Relaxed surfaces of Ta4C3N (Pm-3m)

Miller indices refer to the conventional cell with roughly a = 4.5 Å. A slab's termination, or an adsorbate's site, needn't be the most stable one. Unless it was free, the lattice is the bulk crystal's, which may come from another functional.

A (100) slab (9 C, 3 N and 12 Ta atoms), relaxed in r2SCAN with the first 8 atoms held:
24
Lattice="4.4455 0 0 0 4.4455 0 0 0 26.0137" pbc="T T F"
Ta 0 0 11.895
C 2.223 0 11.895
C 0 2.223 11.895
Ta 2.223 2.223 11.895
C 0 0 14.118
Ta 2.223 0 14.118
Ta 0 2.223 14.118
N 2.223 2.223 14.118
C 2.223 0 7.364
C 0 2.223 7.364
Ta 0 0 7.583
Ta 2.223 2.223 7.612
C 0 0 9.655
Ta 2.223 0 9.715
Ta 0 2.223 9.715
N 2.223 2.223 9.671
Ta 0 0 16.291
Ta 2.223 2.223 16.31
C 2.223 0 16.354
C 0 2.223 16.354
Ta 2.223 0 18.412
Ta 0 2.223 18.412
N 2.223 2.223 18.558
C 0 0 18.725
